Relaxed crystal structures

Ba2Fe2OSe2F2 (I4/mmm), relaxed in r2SCAN:
{"group": "I4/mmm", "cell": {"a": 4.175, "c": 19.726}, "sites": [["Ba", "4e", 0, 0, 0.1695], ["Fe", "4c", 0, 0.5, 0], ["O", "2a", 0, 0, 0], ["F", "4d", 0, 0.5, 0.25], ["Se", "4e", 0, 0, 0.4116]]}

Ba2Ag2FeO2Se2 (I4/mmm), relaxed in r2SCAN:
{"group": "I4/mmm", "cell": {"a": 4.148, "c": 21.224}, "sites": [["Ba", "4e", 0, 0, 0.4122], ["Fe", "2a", 0, 0, 0], ["O", "4c", 0, 0.5, 0], ["Ag", "4d", 0, 0.5, 0.25], ["Se", "4e", 0, 0, 0.1635]]}

Ba2Ag2FeO2Se2 (I4/mmm), relaxed in PBEsol:
{"group": "I4/mmm", "cell": {"a": 4.097, "c": 20.756}, "sites": [["Ba", "4e", 0, 0, 0.4109], ["Fe", "2a", 0, 0, 0], ["O", "4c", 0, 0.5, 0], ["Ag", "4d", 0, 0.5, 0.25], ["Se", "4e", 0, 0, 0.163]]}

Ba2Fe2OTe2F2 (I4/mmm), relaxed in r2SCAN:
{"group": "I4/mmm", "cell": {"a": 4.273, "c": 21.079}, "sites": [["Ba", "4e", 0, 0, 0.1766], ["Fe", "4c", 0, 0.5, 0], ["O", "2a", 0, 0, 0], ["F", "4d", 0, 0.5, 0.25], ["Te", "4e", 0, 0, 0.4089]]}

Ra2Fe2OSe2F2 (I4/mmm), relaxed in r2SCAN:
{"group": "I4/mmm", "cell": {"a": 4.218, "c": 20.406}, "sites": [["Ra", "4e", 0, 0, 0.1675], ["Fe", "4c", 0, 0.5, 0], ["O", "2a", 0, 0, 0], ["F", "4d", 0, 0.5, 0.25], ["Se", "4e", 0, 0, 0.4153]]}

Pb2FeCl2F4 (I4/mmm), relaxed in r2SCAN:
{"group": "I4/mmm", "cell": {"a": 4.032, "c": 20.408}, "sites": [["Pb", "4e", 0, 0, 0.3244], ["Fe", "2a", 0, 0, 0], ["F", "4c", 0, 0.5, 0], ["F", "4d", 0, 0.5, 0.25], ["Cl", "4e", 0, 0, 0.1248]]}

Ra2Fe2OS2F2 (I4/mmm), relaxed in r2SCAN:
{"group": "I4/mmm", "cell": {"a": 4.146, "c": 19.92}, "sites": [["Ra", "4e", 0, 0, 0.1641], ["Fe", "4c", 0, 0.5, 0], ["O", "2a", 0, 0, 0], ["F", "4d", 0, 0.5, 0.25], ["S", "4e", 0, 0, 0.4183]]}
